Relaxed structures: amorphous SiO2/HfO2 with an oxide layer of 50% Sr and 50% Tc

Each slab has the added oxide between SiO2 below and HfO2 above. Learned potentials melted, quenched and relaxed it. DFT then relaxed only its middle, for up to 12 steps.

A slab (Hf24O114Si24Sr4Tc4), relaxed in r2SCAN:
170
Lattice="10.5 0 0 0 10.5 0 0 0 31" pbc="T T F"
O 1.498 8.148 5.424
O 9.318 9.075 5.526
O 4.139 8.991 5.554
O 3.448 6.298 5.844
O 6.758 9.815 5.793
Si 2.994 7.885 6.027
Si 0.307 8.926 6.215
O 0.81 10.486 6.318
Si 5.265 9.789 6.48
Si 8.231 9.89 6.452
O 5.073 0.924 6.654
O 8.931 0.849 6.844
O 4.364 3.748 6.885
O 0.397 2.699 7.096
Si 3.603 5.219 7.105
Si 0.012 1.104 7.207
Si 4.455 2.186 7.491
O 2.082 4.79 7.535
O 2.825 8.132 7.635
O 10.45 8.149 7.634
O 2.952 1.601 7.69
O 5.263 8.869 7.857
O 8.076 9.159 7.885
Si 1.056 3.74 8.205
O 4.382 6.175 8.213
O 8.307 6.559 8.305
Si 4.171 7.804 8.493
Si 9.045 8.014 8.463
O 0.596 0.721 8.705
O 5.297 2.321 8.89
Si 2.056 1.378 9.023
O 6.665 4.502 9.005
O 10.365 4.466 9.012
O 1.796 2.933 9.421
Si 7.485 5.813 9.514
Si 5.942 3.351 9.941
O 9.284 8.412 10.025
O 4.183 8.027 10.08
O 6.566 6.955 10.187
O 2.708 0.664 10.325
O 4.59 4.03 10.632
Si 9.947 4.51 10.561
O 8.548 5.304 10.647
O 6.756 2.61 11.061
O 9.864 3.004 11.134
Si 5.498 7.844 11.057
O 0.563 5.426 11.301
O 9.242 0.318 11.412
Si 9.538 9.198 11.39
O 6.031 9.19 11.672
O 0.583 9.062 11.782
Si 2.555 0.936 11.925
Si 9.957 1.699 12.074
Si 4.081 3.692 12.106
O 5.033 6.773 12.243
O 2.347 7.241 12.195
O 1.051 1.414 12.305
O 3.672 2.091 12.366
O 2.777 4.576 12.428
Si 1.696 5.753 12.375
Sr 6.79 0.799 12.48
O 8.671 8.473 12.579
Si 1.805 8.675 12.736
O 2.79 9.991 12.714
O 5.245 4.26 13.16
O 7.376 6.1 13.247
Si 5.76 5.8 13.266
O 9.059 1.927 13.378
Si 8.139 7.47 13.705
O 0.973 5.774 13.827
O 1.277 8.343 14.274
O 6.962 8.158 14.633
O 1.549 3.164 14.702
O 8.982 4.306 14.715
O 9.389 7.135 14.726
O 5.295 6.238 14.819
Si 0.544 6.973 14.799
O 7.111 2.058 14.97
Tc 8.665 2.716 15.26
O 3.929 2.08 15.542
O 8.733 10.033 15.483
O 10.026 1.76 15.727
Tc 2.669 3.165 15.93
Tc 5.682 7.651 15.945
O 5.013 9.234 15.94
O 3.201 4.784 16.288
O 0.854 6.478 16.305
O 0.891 10.255 16.392
Tc 9.739 10.227 16.819
O 8.385 3.278 17.013
Sr 8.944 5.774 16.98
O 4.413 6.989 17.062
O 6.93 7.413 17.113
Sr 3.209 0.039 17.174
O 1.961 2.489 17.385
Hf 2.458 6.355 17.659
O 9.51 8.665 17.664
O 2.083 8.286 17.795
O 9.243 0.934 17.958
O 1.559 4.975 18.776
O 9.584 4.765 18.977
Hf 8.784 2.879 19.073
O 7.007 1.731 19.214
O 3.9 1.814 19.206
Sr 5.628 8.255 19.332
O 7.121 4.253 19.427
O 4.042 4.363 19.389
O 3.661 9.723 19.385
O 7.523 9.665 19.438
Hf 2.289 3.106 19.557
O 0.418 10.005 19.572
O 0.322 2.556 19.659
O 3.131 6.924 19.737
Hf 5.551 2.966 19.814
Hf 1.967 8.614 19.791
Hf 9.182 8.648 19.779
O 8.116 7.002 19.954
O 0.356 7.297 20.224
Hf 0.229 5.319 20.499
Hf 7.239 0.467 20.938
O 8.901 1.722 20.92
Hf 3.867 0.447 20.996
Hf 0.262 0.884 21.039
Hf 7.29 5.536 20.978
Hf 3.969 5.595 21.002
O 5.599 6.69 20.989
O 2.174 1.707 21.107
O 5.526 1.662 21.307
O 2.049 4.479 21.284
O 5.557 9.671 21.43
O 5.556 4.249 21.488
O 9.084 4.587 21.488
O 2.189 9.618 21.524
O 9.117 9.705 21.49
O 0.333 0.344 23.116
O 3.818 0.336 23.11
O 7.338 0.338 23.115
O 0.335 5.593 23.11
O 3.835 5.589 23.114
O 7.316 5.592 23.115
O 0.329 3.07 23.313
O 3.828 3.06 23.297
O 7.323 3.066 23.303
O 0.333 8.316 23.303
O 3.832 8.312 23.305
O 7.335 8.316 23.313
Hf 2.081 4.183 23.594
Hf 5.573 4.185 23.598
Hf 9.076 4.181 23.596
Hf 2.082 9.434 23.596
Hf 5.581 9.427 23.594
Hf 9.085 9.435 23.602
Hf 0.329 1.597 24.699
Hf 3.825 1.596 24.691
Hf 7.326 1.599 24.694
Hf 0.333 6.849 24.693
Hf 3.83 6.845 24.698
Hf 7.33 6.845 24.699
O 2.077 0.305 25.071
O 5.576 0.305 25.058
O 9.083 0.307 25.073
O 2.083 2.748 25.122
O 5.573 2.746 25.122
O 9.072 2.746 25.121
O 2.083 5.556 25.065
O 5.576 5.553 25.076
O 9.078 5.556 25.062
O 2.08 7.998 25.123
O 5.58 7.995 25.125
O 9.085 7.995 25.125

A slab (Hf24O114Si24Sr4Tc4), relaxed in r2SCAN:
170
Lattice="10.5 0 0 0 10.5 0 0 0 31" pbc="T T F"
O 9.98 6.447 5.295
O 8.835 9.25 5.316
O 1.002 4.284 5.641
O 8.344 1.584 5.722
Si 9.176 7.733 5.934
O 8.813 4.104 6.037
O 4.013 0.08 6.097
O 3.7 4.014 6.059
Si 10.143 5.045 6.136
O 7.734 7.048 6.126
O 5.351 8.254 6.089
Si 8.335 0.041 6.245
O 2.123 1.965 6.162
O 6.27 3.27 6.307
Si 2.203 3.553 6.467
O 1.362 9.98 6.521
Si 7.845 2.907 6.558
O 6.756 10.362 6.584
Si 2.582 0.539 6.749
O 5.545 5.747 6.677
Si 5.262 9.753 6.713
Si 6.294 7.138 6.807
Si 5.084 4.227 6.875
O 10.095 8.07 7.23
O 9.394 0.018 7.5
Si 0.196 9.522 7.586
O 10.331 5.324 7.738
O 1.98 3.914 8.055
O 7.871 2.614 8.173
O 2.798 0.661 8.348
O 4.989 9.603 8.3
O 4.756 4.007 8.445
O 6.611 7.559 8.354
Si 0.583 4.335 8.785
O 10.26 2.956 8.957
O 0.914 9.46 9.034
Si 6.13 8.845 9.205
Si 8.799 2.552 9.503
O 7.385 9.793 9.468
Si 2.172 10.331 9.623
Si 4.773 4.342 10.028
O 0.855 5.444 9.958
O 9.003 1.123 10.197
O 2.995 9.139 10.349
O 3.524 5.313 10.403
O 6.135 5.071 10.474
O 8.333 3.652 10.575
O 5.521 8.373 10.622
O 1.686 0.845 10.777
Si 8.155 10.373 10.793
O 1.812 3.445 10.929
O 4.637 3 10.978
Si 2.047 5.054 11.034
Si 7.518 4.836 11.319
Sr 10.358 7.376 11.379
Si 4.188 8.918 11.439
O 8.278 6.213 11.487
O 8.896 9.219 11.581
O 7.043 0.561 11.748
Si 1.646 2.101 11.776
O 4.554 10.425 11.922
O 1.736 5.838 12.359
O 0.278 2.193 12.623
Si 4.344 2.784 12.558
O 4.047 7.936 12.646
Si 5.861 0.357 12.8
O 2.887 2.145 12.821
O 7.137 4.245 12.818
Sr 6.963 7.814 12.963
O 5.405 1.838 13.327
O 4.543 4.17 13.405
O 9.56 6.992 13.894
O 0.436 0.05 14.028
Si 10.24 1.505 13.979
Si 6.068 4.56 14.011
O 8.626 1.644 14.069
Sr 3.351 6.345 14.112
O 6.149 9.978 14.088
O 5.934 6.09 14.376
O 1.461 8.251 14.465
O 2.888 0.173 14.997
O 6.476 3.513 15.232
O 0.091 2.394 15.355
O 1.188 5.75 15.396
Tc 10.079 6.297 15.374
Tc 1.544 9.69 15.375
Hf 8.38 2.96 15.519
O 9.059 4.875 15.64
Sr 5.122 1.125 15.779
O 3.2 3.125 15.893
O 0.21 10.326 16.475
O 9.823 7.401 16.605
O 2.308 8.948 16.841
O 8.627 2.007 17.186
Hf 0.181 1.663 17.325
O 5.855 6.557 17.406
Tc 3.101 3.506 17.555
O 1.308 3.404 17.731
O 3.411 5.138 17.723
O 4.719 2.685 17.882
O 4.787 0.089 18.088
O 1.961 0.928 18.115
O 8.291 5.728 18.239
Hf 3.115 9.709 18.592
Tc 6.824 6.347 18.753
O 10.179 1.628 19.382
O 3.466 7.962 19.406
Hf 4.995 1.525 19.642
O 6.848 2.638 19.648
O 3.066 2.858 19.618
O 7.01 7.918 19.556
O 6.097 5.202 19.847
Hf 8.307 1.321 20.147
O 10.205 7.156 20.112
Hf 1.601 1.298 20.179
O 1.171 9.837 20.198
O 3.477 0.368 20.319
O 6.44 0.213 20.434
O 8.801 10.042 20.921
O 1.275 4.77 21.038
O 3.93 5.593 21.137
O 8.476 4.944 21.208
Hf 3.399 7.42 21.223
Hf 10.361 8.759 21.192
Hf 6.881 3.818 21.319
Hf 3.026 3.889 21.386
Hf 6.968 8.954 21.35
Hf 10.207 5.765 21.494
O 4.988 2.783 21.622
O 8.293 2.338 21.793
O 5.212 7.998 21.841
O 1.699 2.278 21.879
O 1.455 7.545 21.932
O 8.54 7.734 21.954
O 3.285 3.788 23.49
O 6.79 3.792 23.492
O 10.287 3.789 23.486
O 3.3 9.041 23.497
O 6.796 9.043 23.502
O 10.291 9.038 23.499
O 3.291 1.265 23.687
O 6.792 1.269 23.693
O 10.292 1.264 23.681
O 3.291 6.518 23.685
O 6.791 6.519 23.692
O 10.291 6.517 23.685
Hf 1.54 2.383 23.971
Hf 5.04 2.384 23.978
Hf 8.543 2.384 23.975
Hf 1.542 7.634 23.98
Hf 5.043 7.635 23.984
Hf 8.543 7.637 23.985
Hf 3.288 5.048 25.071
Hf 6.79 5.049 25.076
Hf 10.289 5.047 25.069
Hf 3.293 10.3 25.079
Hf 6.793 10.301 25.083
Hf 10.293 10.302 25.077
O 1.538 3.758 25.44
O 5.038 3.758 25.445
O 8.54 3.76 25.444
O 1.545 9.009 25.448
O 1.54 0.951 25.502
O 5.04 0.951 25.507
O 8.546 0.952 25.504
O 1.54 6.198 25.5
O 5.037 6.197 25.507
O 8.542 6.199 25.505
O 5.043 9.011 25.453
O 8.543 9.01 25.457

A slab (Hf24O114Si24Sr4Tc4), relaxed in r2SCAN:
170
Lattice="10.5 0 0 0 10.5 0 0 0 31" pbc="T T F"
O 6.786 10.088 5.342
O 9.535 0.22 5.547
O 4.285 0.281 5.535
O 1.712 0.873 5.47
O 4.627 8.132 5.601
O 4.343 5.45 5.849
O 7.779 2.079 5.901
O 3.583 2.873 5.894
O 2.183 6.984 5.917
Si 5.308 9.598 5.953
Si 8.001 0.454 6.08
Si 3.167 1.306 6.103
O 9.868 6.897 6.226
Si 0.483 0.132 6.282
Si 3.774 6.914 6.313
O 8.024 4.979 6.493
O 0.832 9.074 6.555
Si 4.42 4.039 6.677
Si 0.841 7.464 6.704
Si 7.532 3.424 6.825
O 5.934 3.531 6.883
Si 8.569 6.41 7.116
O 7.524 7.674 7.357
O 5.565 9.463 7.55
O 7.997 10.326 7.609
O 0.487 0.898 7.729
O 3.092 1.121 7.708
O 3.866 6.94 7.957
Si 7.041 9.083 8.111
O 8.294 2.97 8.177
O 3.903 4.361 8.191
O 1.005 6.893 8.228
O 9.058 6.115 8.626
Si 1.804 0.98 8.673
Si 3.947 5.738 9.064
Si 10.359 6.729 9.394
O 2.062 10.107 9.485
O 1.702 2.229 9.687
Si 8.348 2.454 9.73
O 6.925 8.882 9.684
O 5.45 5.869 9.753
O 9.415 1.248 10.063
O 10.33 8.168 10.162
O 2.883 5.738 10.271
O 6.949 1.913 10.403
O 10.337 5.692 10.63
O 4.428 9.423 10.571
O 8.88 3.618 10.714
Si 2.923 9.916 10.855
Si 5.945 9.029 10.977
Si 1.999 2.192 11.291
Si 5.936 6.045 11.304
Si 9.061 5.02 11.459
O 7.508 5.599 11.524
O 2.911 0.878 11.561
Si 9.8 1.058 11.641
Si 0.422 8.631 11.612
O 2.039 8.808 11.645
O 2.77 3.522 11.711
O 5.928 7.612 11.744
Si 3.111 5.092 11.771
Si 6.892 1.266 11.93
O 6.652 10.145 11.886
O 0.559 2.002 12.04
O 10.19 10.022 12.002
O 4.696 5.344 12.148
O 8.451 1.327 12.528
O 2.027 5.781 12.747
O 5.766 1.9 12.841
O 0.052 7.582 12.781
O 9.804 5.078 12.914
Si 0.528 6.104 13.303
O 4.258 10.15 13.543
O 3.569 2.315 14.088
O 8.012 3.455 14.32
Tc 4.678 1.077 14.351
Sr 8.492 10.147 14.842
O 0.693 6.174 14.9
O 6.405 0.926 15.089
O 5.694 4.715 15.057
O 10.283 1.549 15.529
Tc 7.25 4.233 15.604
O 4.214 0.703 16.047
O 8.151 5.628 15.95
Sr 5.226 7.056 16.122
O 9.982 8.172 16.09
O 6.829 8.873 16.057
O 2.463 7.553 16.36
Tc 0.771 7.086 16.57
O 2.009 2.619 16.722
Tc 0.737 1.57 16.937
O 7.246 3.071 16.946
Hf 5.972 10.382 16.922
O 8.119 0.409 17.181
O 1.332 10.471 17.176
O 0.426 5.656 17.427
O 4.595 9.001 17.503
O 5.846 5.678 17.819
O 0.862 8.027 18.223
Hf 2.819 8.987 18.32
O 10.284 2.111 18.377
Hf 7.868 1.847 18.549
Sr 9.041 8.867 18.467
O 6.125 0.873 18.904
O 3.036 0.072 19.345
Hf 6.506 5.495 19.548
O 8.121 6.879 19.526
O 7.647 3.631 19.608
O 3.129 7.596 19.681
O 2.272 3.733 19.902
O 8.415 0.514 19.993
Sr 1.097 6.111 20.03
Hf 0.757 2.535 20.451
O 0.782 0.433 20.623
O 10.178 4.252 20.583
O 5.136 4.526 20.597
O 5.868 7.15 20.86
Hf 6.109 0.562 21.021
O 9.655 8.569 20.982
Hf 2.937 0.281 21.321
O 4.531 1.744 21.265
O 4.732 9.594 21.307
Hf 3.595 3.781 21.397
Hf 7.944 7.502 21.395
Hf 8.506 3.658 21.493
Hf 3.975 7.609 21.481
Hf 9.516 0.031 21.578
O 9.815 2.102 21.816
O 7.719 5.515 21.936
O 2.752 5.709 21.862
O 7.387 9.424 21.933
O 7.227 2.028 21.965
O 2.133 2.176 21.967
O 2.346 8.971 22.004
O 3.497 0.356 23.598
O 8.746 0.353 23.597
O 3.497 3.859 23.599
O 8.748 3.855 23.596
O 3.497 7.357 23.598
O 8.746 7.353 23.596
O 0.969 0.356 23.794
O 6.218 0.354 23.792
O 0.968 3.855 23.795
O 6.219 3.854 23.793
O 0.969 7.356 23.793
O 6.218 7.354 23.791
Hf 2.081 2.106 24.082
Hf 7.331 2.104 24.078
Hf 2.082 5.607 24.082
Hf 7.332 5.604 24.078
Hf 2.083 9.106 24.081
Hf 7.331 9.105 24.079
Hf 4.745 0.354 25.183
Hf 9.995 0.353 25.183
Hf 4.746 3.854 25.184
Hf 9.994 3.854 25.182
Hf 4.745 7.354 25.182
Hf 9.994 7.354 25.182
O 0.639 2.104 25.606
O 3.448 2.107 25.556
O 5.89 2.104 25.605
O 8.697 2.107 25.554
O 0.638 5.604 25.604
O 3.448 5.611 25.558
O 5.89 5.603 25.604
O 8.697 5.606 25.555
O 0.639 9.105 25.606
O 3.448 9.107 25.557
O 5.891 9.104 25.602
O 8.697 9.105 25.554

A slab (Hf24O114Si24Sr4Tc4), relaxed in r2SCAN:
170
Lattice="10.5 0 0 0 10.5 0 0 0 31" pbc="T T F"
O 10.209 9.089 5.441
O 7.659 10.104 5.432
O 9.969 1.146 5.529
O 5.818 1.536 5.546
O 5.078 9.391 5.506
O 4.571 6.675 5.622
O 2.568 8.235 5.642
O 1.618 2.688 5.792
Si 6.171 0 6.007
O 4.926 4.071 5.993
O 2.42 5.132 6.033
Si 9.177 10.267 5.962
Si 4.148 8.184 6.096
O 7.561 3.459 6.181
Si 1.2 8.951 6.156
O 1.77 10.483 6.167
Si 0.911 1.338 6.298
Si 6.017 2.934 6.386
Si 4.015 5.354 6.41
Si 1.333 4.062 6.626
O 10.188 4.301 6.633
Si 8.727 3.839 7.27
O 0.701 8.116 7.46
O 6.209 0.022 7.637
O 9.097 10.41 7.602
O 4.386 8.223 7.718
O 0.667 1.459 7.897
O 5.759 2.565 7.956
O 4.184 5.686 8.019
O 1.819 3.884 8.148
O 8.077 5.046 8.131
O 8.884 2.545 8.243
Si 9.695 1.157 8.488
Si 5.887 1.155 8.747
Si 4.749 7.035 8.779
O 6.361 6.863 8.989
Si 0.97 7.788 8.994
O 1.416 6.234 9.174
Si 7.325 5.617 9.428
O 4.529 0.771 9.545
Si 1.714 4.689 9.519
O 2.134 8.768 9.534
O 7.019 1.322 9.907
O 10.175 8.05 9.932
O 9.805 0.762 10.018
O 6.295 4.642 10.25
O 4.265 7.502 10.268
O 0.545 3.967 10.396
O 3.084 4.465 10.352
O 8.569 5.838 10.449
Si 2.937 8.351 10.881
Si 4.235 0.702 11.14
O 7.918 8.678 11.265
Si 9.464 8.387 11.368
Si 6.986 1.405 11.531
O 3.559 2.111 11.542
O 3.56 9.771 11.468
Si 9.832 0.683 11.627
Si 3.343 3.71 11.757
Si 6.234 4.372 11.857
O 5.67 0.517 11.952
Si 0.462 3.54 11.962
O 2.24 7.51 11.986
O 10.301 9.682 12.03
O 0.214 1.951 12.143
O 6.799 2.892 12.102
Si 8.808 5.713 12.054
O 8.33 0.878 12.198
Sr 5.888 8.365 12.223
O 4.684 4.409 12.367
O 9.609 7.083 12.444
O 9.763 4.476 12.546
O 1.943 3.915 12.621
O 7.241 5.467 12.573
O 2.814 0.941 13.852
Sr 1.716 6.663 14.137
O 5.878 7.694 14.486
O 3.066 8.836 14.603
O 9.667 2.786 15.083
O 3.761 5.508 15.056
Tc 2.493 10.368 15.088
O 8.086 5.089 15.228
O 0.756 10.419 15.511
O 7.012 2.608 15.899
Tc 8.396 3.565 15.928
O 8.182 8.428 15.868
O 0.739 7.688 16.066
Tc 6.451 8.111 16.054
O 2.927 3.169 16.217
O 3.339 0.377 16.471
Tc 3.33 4.807 16.581
O 5.7 9.505 16.575
O 1.434 5.035 16.744
Hf 9.918 9.095 16.661
O 6.217 6.894 17.153
Sr 0.733 2.305 17.333
O 3.112 6.835 17.479
O 9.519 0.258 17.607
O 9.019 3.744 17.558
O 4.565 4.61 17.686
Hf 1.12 6.688 17.918
O 9.998 8.032 18.266
Sr 3.665 0.322 19.056
O 2.181 2.121 19.168
O 10.204 5.593 19.206
O 2.091 8.64 19.191
O 4.936 8.822 19.293
O 7.541 2.155 19.424
O 2.254 5.744 19.43
O 7.774 9.027 19.441
O 7.654 5.556 19.549
Hf 8.797 0.455 19.553
O 10.089 2.107 19.558
Hf 3.644 7.314 19.553
Hf 8.944 3.823 19.781
Hf 8.864 7.223 19.855
O 10.28 10.197 20.55
O 5.276 0.408 20.798
O 5.276 3.735 20.767
Hf 6.268 9.062 20.84
Hf 1.294 2.21 20.886
O 5.164 6.96 20.858
Hf 1.126 5.504 21.035
Hf 1.254 9.045 21.041
Hf 6.326 2.062 21.052
Hf 6.305 5.366 21.068
O 10.453 7.344 21.071
O 10.396 3.911 21.162
O 2.309 0.318 21.39
O 7.731 0.329 21.415
O 2.559 7.341 21.445
O 2.375 3.834 21.505
O 7.778 3.783 21.493
O 7.657 7.361 21.478
O 1.295 2.058 23.11
O 6.545 2.06 23.114
O 1.3 5.561 23.113
O 6.548 5.559 23.114
O 1.298 9.063 23.113
O 6.548 9.062 23.115
O 3.823 2.06 23.312
O 9.074 2.059 23.31
O 3.827 5.558 23.311
O 9.076 5.559 23.308
O 3.826 9.06 23.311
O 9.075 9.06 23.317
Hf 2.712 0.308 23.596
Hf 7.963 0.309 23.6
Hf 2.713 3.809 23.597
Hf 7.962 3.809 23.597
Hf 2.715 7.309 23.597
Hf 7.964 7.309 23.599
Hf 0.05 2.058 24.698
Hf 5.298 2.059 24.702
Hf 0.049 5.558 24.698
Hf 5.301 5.558 24.701
Hf 0.052 9.058 24.701
Hf 5.3 9.059 24.7
O 1.348 0.31 25.07
O 4.155 0.31 25.123
O 6.596 0.311 25.072
O 9.406 0.311 25.125
O 1.345 3.809 25.068
O 4.154 3.81 25.126
O 6.596 3.808 25.071
O 9.404 3.809 25.121
O 1.347 7.31 25.069
O 4.156 7.31 25.122
O 6.597 7.307 25.071
O 9.406 7.306 25.125

A slab (Hf24O114Si24Sr4Tc4), relaxed in r2SCAN:
170
Lattice="10.5 0 0 0 10.5 0 0 0 31" pbc="T T F"
O 7.376 3.233 5.099
O 6.539 0.26 5.507
Si 7.037 1.801 5.884
O 9.09 5.178 5.999
Si 7.638 4.477 6.14
O 6.461 5.6 6.053
O 8.537 1.467 6.412
O 4.227 7.091 6.513
O 10.352 9.984 6.469
O 5.668 2.308 6.624
O 6.605 8.215 6.572
O 0.634 2.072 6.692
O 10.481 7.232 6.727
Si 6.073 9.755 6.724
Si 5.798 6.813 6.882
O 4.453 9.65 6.861
Si 9.944 0.983 6.999
O 2.06 8.692 6.994
O 3.15 3.108 7.089
O 0.946 4.693 7.101
Si 10.15 5.696 7.125
Si 0.469 8.68 7.244
Si 3.575 8.362 7.331
Si 1.544 3.213 7.43
O 7.687 3.846 7.638
Si 4.573 2.698 7.75
O 6.627 10.364 8.139
O 5.784 6.479 8.489
O 9.738 0.863 8.599
O 9.519 5.755 8.618
O 4.537 1.378 8.706
O 5.279 3.87 8.665
O 0.088 8.867 8.826
O 3.736 7.984 8.92
O 1.504 2.949 9.018
Si 6.876 3.673 9.022
Si 5.978 0.838 9.271
O 6.953 2.112 9.54
Si 4.751 6.949 9.623
Si 10.424 10.313 9.628
O 1.365 0.472 10.041
O 7.618 4.582 10.098
Si 8.977 5.482 10.142
Si 1.789 2.02 10.341
O 3.947 5.721 10.276
O 5.664 10.422 10.528
O 5.588 7.661 10.792
O 10.194 4.792 10.911
O 3.258 2.085 11.012
O 9.52 10.262 10.961
O 8.497 6.676 11.127
O 0.846 2.616 11.536
Si 3.671 5.32 11.821
O 2.09 5.052 11.925
Si 0.697 4.195 12.01
Si 5.771 0.026 12.123
O 4.511 4.011 12.255
Si 5.314 7.714 12.378
Si 8.873 9.985 12.415
Si 3.986 2.459 12.461
O 7.32 10.354 12.491
O 5.289 1.476 12.583
O 4.152 6.62 12.726
Si 8.325 7.057 12.706
O 9.143 8.453 12.767
O 4.949 9.257 12.765
O 6.721 7.33 13.086
O 0.277 4.141 13.526
O 9.529 0.34 13.631
O 3.113 2.289 13.75
O 7.771 3.094 13.808
O 8.786 6.192 13.949
Sr 0.925 1.869 14.13
Sr 0.292 5.812 15.155
Si 9.397 10.408 15.28
O 5.823 2.081 15.419
Tc 7.413 2.67 15.372
O 1.992 7.784 15.496
O 8.4 9.23 15.536
O 4.758 7.796 15.598
Sr 7.25 7.204 15.712
O 0.337 0.202 15.818
O 8.433 1.319 15.844
O 10.353 3.194 16.092
O 7.473 4.107 16.422
Tc 3.34 8.054 16.508
O 1.645 4.715 17.056
O 3.357 9.666 17.075
O 9.455 6.976 17.171
O 4.579 4.052 17.438
Sr 4.37 1.603 17.452
Tc 0.452 3.36 17.695
O 3.253 6.882 17.787
O 6.416 6.497 17.943
O 9.655 9.592 18.118
Hf 6.352 4.483 18.241
O 10.432 1.823 18.386
O 2.29 2.778 18.501
O 9.888 4.375 18.489
Hf 3.051 4.859 18.536
Tc 9.608 7.984 18.578
O 6.388 2.442 18.665
O 0.567 7.693 19.365
O 8.213 7.874 19.702
O 4.917 8.43 19.719
O 7.49 5.108 19.84
O 1.629 5.21 19.836
O 4.802 5.334 19.784
Hf 6.222 7.001 19.967
O 1.123 0.05 20.145
O 4.517 0.76 20.06
O 8.105 0.129 20.153
Hf 9.871 1.227 20.358
Hf 2.592 1.506 20.493
Hf 6.572 1.575 20.491
O 8.457 2.617 20.78
O 0.784 2.567 21.017
O 3.239 3.265 21.118
Hf 4.638 9.447 21.44
O 6.124 3.162 21.61
Hf 7.986 4.387 21.61
Hf 1.244 4.47 21.587
O 2.923 8.424 21.646
Hf 4.615 4.567 21.732
O 6.455 8.279 21.663
Hf 1.17 9.264 21.747
Hf 8.195 9.292 21.731
O 9.914 8.303 21.774
O 9.853 5.159 22.001
O 6.33 0.307 22.109
O 2.818 0.442 22.148
O 6.351 5.704 22.092
O 9.845 0.337 22.162
O 2.887 5.558 22.232
O 1.117 4.402 23.797
O 4.611 4.403 23.795
O 8.114 4.407 23.791
O 1.112 9.653 23.793
O 4.62 9.654 23.791
O 8.111 9.655 23.794
O 1.113 1.678 23.993
O 4.617 1.678 23.987
O 8.115 1.683 23.978
O 1.117 6.928 23.989
O 4.614 6.93 23.985
O 8.114 6.931 23.986
Hf 2.864 0.566 24.276
Hf 6.367 0.563 24.276
Hf 9.862 0.565 24.277
Hf 2.865 5.813 24.281
Hf 6.363 5.815 24.276
Hf 9.864 5.816 24.276
Hf 4.616 3.148 25.378
Hf 8.114 3.149 25.373
Hf 1.114 3.151 25.381
Hf 1.115 8.399 25.377
Hf 4.616 8.399 25.376
Hf 8.113 8.4 25.377
O 6.363 4.44 25.747
O 9.863 4.443 25.748
O 2.865 9.692 25.745
O 9.859 9.692 25.749
O 2.866 2 25.804
O 6.369 1.998 25.801
O 9.86 2.001 25.804
O 2.864 4.441 25.755
O 6.363 7.249 25.803
O 2.866 7.251 25.804
O 9.864 7.251 25.802
O 6.364 9.691 25.752
